Relaxed structures from a DFT study of these cases:
- a regular Si-Si bond with added H near the interface of nitrided SiO2 on Si(001)
- a regular Si-Si bond near the interface of nitrided SiO2 on Si(001)

They can include metastable forms and reference structures, such as a clean host or a free molecule. Learned potentials proposed many of the starting structures, and made any amorphous part.

A periodic cell (H6N9O79Si169, charge +1), relaxed in r2SCAN:
263
Lattice="12.1738 0 0 0 12.1738 0 0.1774 0.0424 29.7856" pbc="T T T"
O 0.755 5.775 0.118
O 4.868 9.863 0.16
O 7.223 2.595 0.3
Si 10.705 11.717 0.321
Si 1.618 0.286 0.352
Si 8.772 3.048 0.542
Si 4.041 5.385 0.534
Si 5.79 1.912 0.649
O 1.288 3.424 0.645
Si 10.768 7.879 0.584
Si 6.37 10.367 0.596
Si 8.489 6.995 0.719
Si 3.422 9.288 0.701
Si 0.081 6.343 1.541
Si 9.797 1.256 1.721
Si 1.42 2.208 1.73
Si 3.772 7.3 1.847
Si 10.946 9.873 1.801
Si 4.866 3.666 1.884
Si 8.619 4.962 1.875
Si 7.354 8.646 1.895
Si 6.118 0.038 1.99
Si 2.421 10.938 1.959
Si 11.649 1.84 3.082
Si 10.565 5.442 3.081
Si 1.852 6.78 3.09
Si 8.038 0.615 3.209
Si 3.09 2.972 3.23
Si 6.745 4.324 3.186
Si 5.562 7.922 3.231
Si 9.171 9.283 3.238
Si 0.598 10.297 3.238
Si 4.254 11.635 3.28
Si 2.466 4.914 4.434
Si 9.86 7.324 4.44
Si 12.196 0.024 4.512
Si 7.388 2.474 4.521
Si 11.059 3.64 4.505
Si 6.159 6.11 4.587
Si 1.256 8.504 4.582
Si 4.902 9.759 4.563
Si 3.728 1.249 4.663
Si 8.578 11.024 4.653
Si 0.68 4.343 5.84
Si 1.859 0.564 5.907
Si 5.589 1.858 5.946
Si 9.21 3.092 5.886
Si 4.283 5.499 5.871
Si 8.03 6.726 5.864
Si 11.604 7.909 5.915
Si 3.091 9.13 5.922
Si 6.725 10.374 5.937
Si 10.433 11.593 5.958
Si 1.563 2.563 7.066
Si 6.122 0.011 7.303
Si 9.732 1.24 7.26
Si 4.963 3.707 7.261
Si 8.606 4.915 7.261
Si 0.057 6.101 7.288
Si 3.698 7.302 7.276
Si 7.372 8.53 7.257
Si 11.011 9.736 7.289
Si 2.475 10.941 7.3
H 0.316 2.405 8.033
Si 6.772 4.323 8.633
Si 10.406 5.512 8.646
Si 5.538 7.912 8.623
Si 9.176 9.14 8.643
Si 4.296 11.569 8.65
Si 7.943 0.61 8.657
Si 3.174 3.093 8.671
Si 1.878 6.712 8.652
Si 0.66 10.318 8.654
Si 11.317 1.766 8.886
Si 3.681 1.217 9.997
Si 7.349 2.466 9.974
Si 2.498 4.909 10.032
Si 6.144 6.123 10.031
Si 9.782 7.328 10.03
Si 1.257 8.508 10.049
Si 4.896 9.726 9.997
Si 8.564 10.954 10.009
Si 0.061 12.123 10.037
Si 10.97 3.743 10.083
Si 5.516 1.852 11.315
Si 6.72 10.338 11.347
Si 1.871 0.609 11.386
Si 9.139 3.093 11.377
Si 0.682 4.277 11.399
Si 4.32 5.54 11.418
Si 7.963 6.718 11.412
Si 11.593 7.925 11.416
Si 3.081 9.123 11.404
Si 10.392 11.549 11.372
Si 9.825 1.254 12.649
Si 6.072 12.179 12.646
Si 1.3 2.439 12.738
Si 4.973 3.675 12.695
Si 8.559 4.883 12.782
Si 12.211 6.09 12.768
Si 3.702 7.355 12.842
Si 7.33 8.549 12.761
Si 10.985 9.76 12.789
Si 2.418 10.935 12.762
Si 7.943 0.655 13.873
Si 3.18 3.052 14.035
Si 11.637 1.811 14.063
Si 6.748 4.251 14.141
Si 10.409 5.413 14.14
Si 9.144 9.174 14.122
Si 4.262 11.555 14.054
Si 1.82 6.73 14.16
Si 5.558 7.975 14.214
Si 0.604 10.353 14.209
Si 8.513 11.128 15.324
Si 3.748 1.225 15.397
Si 7.396 2.357 15.379
Si 2.514 4.838 15.381
Si 9.782 7.282 15.391
Si 12.177 0.045 15.548
Si 11.034 3.566 15.509
Si 6.151 6.049 15.521
Si 1.17 8.52 15.61
Si 4.95 9.881 15.569
Si 5.743 1.282 16.646
Si 9.354 2.411 16.69
Si 0.873 3.867 16.726
Si 4.159 5.816 16.747
Si 7.926 6.969 16.742
Si 6.606 11.224 16.717
Si 10.102 12.173 16.71
Si 1.857 0.914 16.756
Si 3.174 8.888 16.82
Si 11.371 8.067 16.899
H 10.784 9.435 16.944
O 3.69 7.353 17.036
O 7.257 8.491 17.021
O 1.382 2.402 17.292
H 5.565 1.849 18.008
O 0.725 4.892 17.98
O 2.328 12.148 18.017
O 9.01 3.216 18.118
O 4.217 5.161 18.241
N 9.949 11.335 18.253
O 0.406 10.481 18.383
N 7.173 10.799 18.374
Si 7.034 9.094 18.53
N 2.998 9.483 18.457
Si 1.945 10.793 18.831
Si 8.403 6.681 19.038
O 5.556 8.711 19.02
Si 8.464 11.661 19.116
Si 11.193 10.578 19.218
O 8.187 1.09 19.296
Si 11.188 7.463 19.254
O 8.126 8.276 19.428
Si 8.372 2.693 19.522
Si 0.836 5.221 19.561
O 7.135 5.833 19.551
Si 4.066 8.735 19.621
N 9.945 6.202 19.681
O 0.425 6.79 19.741
Si 3.801 5.588 19.759
O 6.896 3.281 19.896
O 3.7 7.192 19.965
O 2.334 4.974 20.104
N 10.966 9.018 20.056
O 11.876 4.337 20.303
O 1.952 11.025 20.427
O 11.331 11.705 20.396
Si 6.54 4.725 20.557
O 8.755 11.145 20.629
Si 10.357 4.793 20.711
O 4.942 4.921 20.697
N 9.389 3.294 20.804
O 4.053 9.632 20.974
Si 10.085 11.671 21.438
Si 2.919 10.581 21.647
Si 10.743 9.01 21.796
O 7.339 4.989 21.945
O 9.821 0.893 22.107
Si 9.306 2.399 22.32
O 10.476 5.341 22.252
O 9.438 8.178 22.251
O 3.473 11.953 22.291
O 10.491 10.491 22.437
O 12.053 8.467 22.581
O 2.18 9.708 22.774
O 7.84 2.244 23.035
O 5.844 0.512 23.077
O 10.377 3.01 23.349
Si 7.046 5.645 23.392
Si 4.305 0.327 23.549
Si 10.986 4.489 23.539
O 5.449 5.53 23.477
O 7.432 7.211 23.542
O 0.42 4.442 23.604
Si 0.957 9.1 23.615
Si 8.743 8.158 23.726
Si 6.985 1.229 23.984
O 2.895 5.237 24.002
O 3.853 1.781 24.145
O 8.393 9.646 24.297
O 7.79 4.778 24.542
O 7.922 0.074 24.566
Si 4.367 5.43 24.64
O 1.434 7.904 24.59
O 0.371 10.265 24.559
Si 1.57 4.638 24.711
H 9.656 7.523 24.67
O 4.152 11.404 24.733
O 10.375 5.039 24.926
Si 8.737 10.993 25.143
O 10.292 11.451 25.081
O 6.184 1.954 25.236
Si 4.628 2.46 25.429
O 1.872 3.288 25.542
O 4.658 4.081 25.494
O 4.504 6.787 25.51
Si 8.974 4.638 25.643
Si 11.665 10.914 25.731
O 1.097 5.647 25.862
O 5.355 9.388 25.878
Si 0.896 7.22 25.954
Si 4.355 10.652 26.13
O 9.051 3.135 26.245
O 11.498 7.438 26.219
Si 5.257 7.864 26.459
O 0.361 12.05 26.48
O 2.971 10.006 26.699
O 8.367 10.757 26.699
O 6.735 7.358 26.794
N 3.771 2.038 26.89
O 8.709 5.642 26.862
O 11.257 9.882 26.901
Si 2.289 2.927 27.065
O 1.691 7.777 27.233
O 4.856 11.739 27.242
O 9.212 8.192 27.256
Si 10.81 8.402 27.31
O 10.802 1.484 27.472
Si 8.141 7.006 27.481
Si 9.398 2.262 27.571
Si 12.248 0.841 27.749
H 7.272 1.333 27.724
O 1.159 2.017 27.74
Si 2.86 8.744 27.721
N 8.236 1.045 27.842
O 4.293 7.968 27.764
Si 4.212 0.839 28.033
O 2.343 4.24 28.043
Si 8.447 11.546 28.108
O 9.547 3.308 28.823
O 11.348 8.093 28.792
O 9.864 11.327 28.892
O 2.955 0.402 28.965
O 5.347 1.474 29.001
O 7.303 10.85 29.017
O 7.924 6.794 29.058
H 5.13 5.622 29.162
O 2.555 9.204 29.23
N 0.216 0.101 29.337
Si 2.096 4.702 29.591

A periodic cell (H6N9O79Si169, charge +1), relaxed in r2SCAN:
263
Lattice="12.1738 0 0 0 12.1738 0 0.1774 0.0424 29.7856" pbc="T T T"
O 0.744 5.775 0.118
O 4.857 9.851 0.162
O 7.211 2.591 0.303
Si 10.693 11.719 0.321
Si 1.607 0.288 0.352
Si 8.761 3.046 0.543
Si 4.029 5.384 0.537
O 1.278 3.422 0.643
Si 10.758 7.881 0.582
Si 6.356 10.367 0.596
Si 5.777 1.911 0.652
Si 8.475 6.999 0.712
Si 3.41 9.281 0.706
Si 0.07 6.344 1.54
Si 9.787 1.256 1.724
Si 1.405 2.208 1.732
Si 10.937 9.875 1.8
Si 4.849 3.664 1.887
Si 8.599 4.966 1.865
Si 3.753 7.293 1.858
Si 7.345 8.65 1.893
Si 6.101 0.037 1.991
Si 2.412 10.937 1.955
Si 11.638 1.839 3.088
Si 10.544 5.449 3.065
Si 1.835 6.763 3.104
Si 8.023 0.614 3.207
Si 3.074 2.97 3.234
Si 6.732 4.322 3.184
Si 5.551 7.926 3.225
Si 9.16 9.287 3.236
Si 0.591 10.302 3.235
Si 4.237 11.639 3.284
Si 9.85 7.329 4.433
Si 0.03 0.024 4.522
Si 7.376 2.473 4.523
Si 11.025 3.654 4.488
Si 2.422 4.888 4.46
Si 6.152 6.115 4.577
Si 1.247 8.507 4.577
Si 4.895 9.763 4.559
Si 3.696 1.246 4.669
Si 8.576 11.028 4.653
Si 4.263 5.514 5.847
Si 1.84 0.622 5.939
Si 5.568 1.844 5.931
Si 9.201 3.078 5.885
Si 0.624 4.314 5.861
Si 8.023 6.723 5.859
Si 11.593 7.925 5.907
Si 3.082 9.141 5.916
Si 6.721 10.375 5.931
Si 10.427 11.612 5.954
Si 1.19 2.49 7.219
Si 4.966 3.717 7.223
Si 6.152 0.02 7.304
Si 9.805 1.266 7.281
Si 8.601 4.909 7.254
Si 12.204 6.111 7.269
Si 3.689 7.309 7.27
Si 7.374 8.53 7.251
Si 11.011 9.752 7.281
Si 2.456 10.956 7.286
Si 2.994 3.363 8.428
Si 7.993 0.613 8.638
Si 6.764 4.311 8.629
Si 10.401 5.516 8.647
Si 1.853 6.74 8.634
Si 5.545 7.885 8.611
Si 9.181 9.142 8.636
Si 4.328 11.492 8.621
Si 11.612 1.874 8.664
Si 0.658 10.334 8.657
H 3.141 2.014 9.256
Si 7.382 2.457 9.951
Si 11.019 3.706 10.006
Si 6.158 6.111 10.027
Si 9.784 7.33 10.024
Si 1.249 8.523 10.046
Si 4.916 9.679 10.005
Si 8.58 10.957 10.002
Si 12.231 12.18 9.976
Si 2.48 4.966 10.058
Si 3.782 0.925 10.219
Si 5.581 1.866 11.343
Si 9.19 3.088 11.331
Si 6.738 10.329 11.339
Si 10.423 11.561 11.342
Si 1.823 0.54 11.443
Si 0.666 4.272 11.388
Si 4.338 5.542 11.415
Si 7.974 6.714 11.407
Si 11.594 7.921 11.414
Si 3.082 9.105 11.404
Si 9.838 1.252 12.627
Si 1.312 2.437 12.732
Si 4.975 3.679 12.704
Si 6.088 12.155 12.659
Si 8.585 4.865 12.753
Si 12.215 6.083 12.767
Si 3.708 7.345 12.847
Si 7.339 8.541 12.76
Si 10.993 9.766 12.771
Si 2.413 10.884 12.804
Si 7.966 0.65 13.87
Si 3.184 3.042 14.039
Si 11.643 1.804 14.055
Si 6.772 4.246 14.126
Si 10.413 5.406 14.136
Si 9.157 9.172 14.111
Si 4.267 11.543 14.062
Si 1.823 6.718 14.161
Si 5.566 7.969 14.214
Si 0.593 10.325 14.231
Si 8.525 11.119 15.321
Si 3.754 1.216 15.399
Si 7.406 2.35 15.371
Si 2.52 4.829 15.383
Si 9.788 7.277 15.386
Si 12.182 0.039 15.546
Si 11.04 3.558 15.504
Si 6.163 6.038 15.513
Si 1.172 8.498 15.623
Si 4.959 9.871 15.574
Si 5.754 1.276 16.64
Si 9.361 2.404 16.687
Si 0.876 3.858 16.726
Si 4.169 5.806 16.743
Si 7.932 6.964 16.739
Si 6.616 11.216 16.714
Si 10.109 12.168 16.71
Si 1.861 0.905 16.756
Si 3.181 8.877 16.822
Si 11.371 8.053 16.904
H 10.79 9.425 16.942
O 3.707 7.345 17.031
O 7.255 8.483 17.02
O 1.386 2.393 17.292
H 5.578 1.845 18.002
O 0.723 4.883 17.979
O 2.332 12.137 18.014
O 9.015 3.208 18.115
O 4.224 5.152 18.237
N 9.955 11.329 18.252
O 0.409 10.472 18.383
N 7.18 10.792 18.37
Si 7.037 9.087 18.53
N 3.001 9.473 18.459
Si 1.948 10.783 18.831
Si 8.406 6.674 19.036
O 5.56 8.709 19.025
Si 8.469 11.655 19.114
Si 11.196 10.571 19.219
O 8.191 1.083 19.291
Si 11.187 7.455 19.258
O 8.13 8.268 19.425
Si 8.376 2.686 19.519
O 7.135 5.827 19.546
Si 0.837 5.214 19.56
Si 4.069 8.727 19.625
N 9.945 6.194 19.682
O 0.426 6.783 19.74
Si 3.804 5.579 19.755
O 6.9 3.275 19.89
O 3.705 7.183 19.962
O 2.337 4.967 20.097
N 10.967 9.011 20.058
O 11.876 4.331 20.303
O 1.955 11.018 20.425
O 11.334 11.699 20.397
Si 6.541 4.718 20.554
O 8.759 11.139 20.627
Si 10.358 4.786 20.712
O 4.944 4.911 20.694
N 9.389 3.287 20.802
O 4.053 9.624 20.978
Si 10.087 11.666 21.438
Si 2.918 10.576 21.649
Si 10.742 9.005 21.799
O 7.339 4.984 21.942
O 9.819 0.888 22.105
Si 9.303 2.393 22.321
O 10.474 5.335 22.252
O 9.435 8.174 22.251
O 3.47 11.95 22.29
O 10.491 10.486 22.438
O 12.052 8.461 22.584
O 2.177 9.704 22.774
O 7.835 2.238 23.032
O 5.838 0.507 23.079
O 10.372 3.004 23.35
Si 7.041 5.642 23.389
Si 10.982 4.484 23.541
O 5.444 5.523 23.471
O 7.425 7.209 23.534
Si 4.298 0.325 23.55
O 0.416 4.436 23.602
Si 0.954 9.098 23.617
Si 8.737 8.155 23.724
Si 6.979 1.226 23.984
O 2.89 5.234 23.997
O 3.847 1.781 24.143
O 8.388 9.642 24.296
O 7.786 4.778 24.54
O 7.916 0.071 24.566
Si 4.362 5.428 24.635
O 1.434 7.903 24.592
O 0.366 10.265 24.558
Si 1.566 4.635 24.708
H 9.645 7.516 24.67
O 4.139 11.404 24.734
O 10.37 5.035 24.927
Si 8.73 10.989 25.144
O 10.285 11.446 25.079
O 6.178 1.953 25.235
Si 4.621 2.459 25.428
O 1.867 3.286 25.54
O 4.652 4.081 25.492
O 4.497 6.788 25.5
Si 8.968 4.636 25.644
Si 11.66 10.913 25.73
O 1.091 5.644 25.858
O 5.346 9.389 25.875
Si 0.892 7.217 25.954
Si 4.344 10.651 26.131
O 9.042 3.133 26.245
O 11.494 7.438 26.215
Si 5.251 7.864 26.451
O 0.354 12.051 26.478
O 2.963 10.001 26.701
O 8.359 10.754 26.7
O 6.73 7.357 26.778
N 3.764 2.039 26.888
O 8.703 5.641 26.861
O 11.254 9.881 26.9
Si 2.281 2.926 27.065
O 1.687 7.769 27.234
O 9.207 8.192 27.245
O 4.845 11.738 27.244
Si 10.805 8.401 27.307
O 10.79 1.482 27.47
Si 8.134 7.009 27.473
Si 9.387 2.259 27.571
Si 12.238 0.841 27.748
H 7.26 1.335 27.736
O 1.148 2.019 27.737
Si 2.856 8.737 27.721
N 8.224 1.044 27.841
O 4.29 7.963 27.759
Si 4.202 0.84 28.034
O 2.334 4.24 28.042
Si 8.435 11.545 28.108
O 9.534 3.305 28.823
O 11.338 8.092 28.79
O 9.852 11.325 28.893
O 2.942 0.405 28.963
O 5.337 1.474 29.001
O 7.909 6.807 29.05
O 7.288 10.85 29.016
H 5.12 5.623 29.167
O 2.549 9.193 29.23
N 0.205 0.103 29.335
Si 2.085 4.701 29.591

A periodic cell (H6N9O79Si169, charge +1), relaxed in r2SCAN:
263
Lattice="12.1738 0 0 0 12.1738 0 0.1774 0.0424 29.7856" pbc="T T T"
O 0.754 5.785 0.12
O 4.867 9.857 0.166
O 7.218 2.603 0.306
Si 10.702 11.731 0.323
Si 1.617 0.3 0.354
Si 8.768 3.057 0.545
Si 4.039 5.398 0.533
O 1.291 3.431 0.64
Si 10.771 7.888 0.585
Si 6.365 10.374 0.599
Si 5.782 1.925 0.651
Si 8.49 7.005 0.719
Si 3.418 9.291 0.71
Si 0.08 6.349 1.544
Si 9.795 1.269 1.723
Si 1.416 2.222 1.733
Si 10.945 9.884 1.8
Si 4.86 3.681 1.884
Si 8.615 4.973 1.876
Si 3.762 7.302 1.861
Si 7.352 8.654 1.896
Si 6.103 0.048 1.989
Si 2.422 10.949 1.957
Si 11.645 1.857 3.086
Si 10.563 5.449 3.079
Si 1.845 6.764 3.107
Si 8.023 0.633 3.2
Si 3.085 2.989 3.232
Si 6.739 4.335 3.186
Si 5.561 7.927 3.232
Si 9.169 9.294 3.237
Si 0.598 10.313 3.232
Si 4.244 11.65 3.29
Si 9.855 7.332 4.435
Si 0.036 0.04 4.51
Si 7.378 2.486 4.523
Si 11.055 3.659 4.514
Si 2.435 4.897 4.474
Si 6.152 6.116 4.592
Si 1.255 8.515 4.567
Si 4.905 9.768 4.56
Si 8.563 11.041 4.638
Si 3.717 1.27 4.665
Si 1.841 0.664 5.917
Si 5.579 1.871 5.946
Si 9.204 3.094 5.88
Si 0.665 4.293 5.899
Si 4.274 5.495 5.873
Si 8.029 6.73 5.864
Si 11.611 7.919 5.899
Si 3.089 9.131 5.91
Si 6.724 10.386 5.939
Si 10.411 11.649 5.927
Si 10.957 9.756 7.227
Si 2.53 11 7.226
Si 6.144 0.03 7.305
Si 9.794 1.287 7.281
Si 1.264 2.491 7.287
Si 4.922 3.7 7.274
Si 8.598 4.917 7.259
Si 12.207 6.106 7.274
Si 3.712 7.312 7.273
Si 7.379 8.539 7.253
Si 0.57 10.652 8.423
Si 7.982 0.639 8.639
Si 11.6 1.933 8.641
Si 3.104 3.064 8.642
Si 6.755 4.317 8.624
Si 10.399 5.528 8.648
Si 1.895 6.649 8.619
Si 5.551 7.911 8.623
Si 9.175 9.163 8.651
Si 4.311 11.588 8.655
H 0.947 9.541 9.5
Si 12.205 0.111 10
Si 3.693 1.237 9.997
Si 7.369 2.475 9.968
Si 11.02 3.736 10.019
Si 2.523 4.875 10.046
Si 6.159 6.121 10.029
Si 9.785 7.339 10.021
Si 4.913 9.73 9.986
Si 8.571 10.983 10.003
Si 1.364 8.213 10.27
Si 5.537 1.854 11.308
Si 9.192 3.094 11.333
Si 6.734 10.346 11.343
Si 10.417 11.567 11.34
Si 1.885 0.604 11.368
Si 0.685 4.277 11.394
Si 4.343 5.535 11.42
Si 7.976 6.72 11.411
Si 11.558 7.885 11.479
Si 3.157 9.114 11.465
Si 9.843 1.26 12.633
Si 6.085 12.184 12.643
Si 1.314 2.434 12.729
Si 4.994 3.67 12.696
Si 8.591 4.87 12.759
Si 12.221 6.053 12.808
Si 7.345 8.552 12.758
Si 11.008 9.786 12.781
Si 2.418 10.94 12.767
Si 3.744 7.327 12.881
Si 7.964 0.657 13.864
Si 3.193 3.051 14.029
Si 4.276 11.556 14.05
Si 11.651 1.81 14.057
Si 6.778 4.249 14.129
Si 9.163 9.183 14.111
Si 10.409 5.399 14.161
Si 1.837 6.726 14.177
Si 5.595 7.972 14.237
Si 0.618 10.352 14.219
Si 8.531 11.132 15.319
Si 3.761 1.225 15.393
Si 7.417 2.356 15.372
Si 2.534 4.83 15.389
Si 9.798 7.289 15.389
Si 12.191 0.05 15.549
Si 11.048 3.555 15.517
Si 6.182 6.038 15.527
Si 1.186 8.52 15.619
Si 4.965 9.883 15.571
Si 5.76 1.284 16.637
Si 9.368 2.404 16.694
Si 0.888 3.863 16.733
Si 4.181 5.812 16.748
Si 7.947 6.974 16.747
Si 6.623 11.226 16.715
Si 10.116 12.171 16.712
Si 1.873 0.913 16.756
Si 3.193 8.887 16.824
Si 11.384 8.07 16.902
H 10.798 9.439 16.941
O 3.714 7.352 17.03
O 7.265 8.491 17.025
O 1.399 2.399 17.299
H 5.583 1.853 17.999
O 0.735 4.889 17.984
O 2.345 12.143 18.013
O 9.022 3.213 18.119
O 4.233 5.162 18.244
N 9.962 11.334 18.254
O 0.419 10.482 18.385
N 7.186 10.801 18.372
Si 7.046 9.097 18.534
N 3.01 9.48 18.461
Si 1.959 10.791 18.832
Si 8.418 6.686 19.042
O 5.568 8.717 19.026
Si 8.477 11.662 19.117
Si 11.206 10.58 19.222
O 8.2 1.091 19.298
Si 11.201 7.466 19.259
O 8.138 8.279 19.431
Si 8.385 2.694 19.524
O 7.148 5.835 19.549
Si 0.848 5.223 19.564
Si 4.078 8.736 19.628
N 9.958 6.205 19.685
O 0.438 6.793 19.74
Si 3.814 5.589 19.762
O 6.908 3.283 19.897
O 3.714 7.192 19.967
O 2.347 4.975 20.104
N 10.978 9.02 20.06
O 11.887 4.342 20.309
O 1.966 11.029 20.426
O 11.341 11.71 20.398
Si 6.553 4.728 20.558
O 8.767 11.146 20.63
Si 10.368 4.796 20.715
O 4.955 4.921 20.699
N 9.399 3.296 20.806
O 4.062 9.634 20.98
Si 10.095 11.674 21.44
Si 2.929 10.588 21.65
Si 10.754 9.014 21.801
O 7.35 4.995 21.945
O 9.826 0.897 22.108
Si 9.314 2.402 22.324
O 10.481 5.345 22.256
O 9.447 8.184 22.254
O 3.482 11.961 22.29
O 10.502 10.495 22.44
O 12.064 8.472 22.586
O 2.186 9.72 22.778
O 7.847 2.25 23.038
O 5.85 0.519 23.081
O 10.386 3.012 23.351
Si 7.052 5.653 23.392
Si 10.992 4.493 23.543
O 5.455 5.536 23.474
O 7.437 7.22 23.538
Si 4.31 0.336 23.551
O 0.427 4.449 23.602
Si 0.965 9.11 23.62
Si 8.748 8.166 23.728
Si 6.989 1.237 23.988
O 2.901 5.247 23.999
O 3.857 1.791 24.144
O 8.397 9.653 24.299
O 7.797 4.788 24.542
O 7.925 0.081 24.57
Si 4.373 5.44 24.638
O 1.447 7.916 24.595
O 0.375 10.274 24.563
Si 1.576 4.648 24.709
H 9.658 7.529 24.673
O 4.151 11.415 24.735
O 10.382 5.043 24.93
Si 8.739 11 25.148
O 10.294 11.456 25.083
O 6.187 1.965 25.238
Si 4.63 2.47 25.429
O 1.876 3.298 25.539
O 4.662 4.092 25.493
O 4.51 6.799 25.505
Si 8.978 4.645 25.646
Si 11.669 10.924 25.734
O 1.099 5.656 25.858
O 5.358 9.4 25.879
Si 0.903 7.229 25.955
Si 4.355 10.662 26.133
O 9.05 3.143 26.247
O 11.505 7.452 26.217
Si 5.263 7.875 26.456
O 0.362 12.063 26.481
O 2.974 10.012 26.703
O 8.367 10.764 26.703
O 6.742 7.369 26.788
N 3.771 2.049 26.888
O 8.714 5.652 26.862
O 11.263 9.893 26.906
Si 2.289 2.938 27.064
O 1.698 7.78 27.236
O 4.855 11.75 27.245
O 9.218 8.202 27.252
Si 10.816 8.412 27.311
O 10.799 1.494 27.475
Si 8.146 7.017 27.479
Si 9.395 2.27 27.574
H 7.268 1.344 27.737
O 1.157 2.031 27.738
Si 2.866 8.749 27.724
Si 12.247 0.853 27.751
N 8.232 1.054 27.845
O 4.3 7.975 27.762
Si 4.21 0.852 28.034
O 2.343 4.253 28.04
Si 8.443 11.555 28.112
O 9.539 3.318 28.825
O 11.35 8.099 28.793
O 9.862 11.337 28.895
O 2.952 0.417 28.965
O 5.346 1.49 28.998
O 7.298 10.858 29.021
O 7.925 6.809 29.056
H 5.13 5.642 29.165
O 2.558 9.204 29.233
N 0.215 0.114 29.338
Si 2.096 4.713 29.589
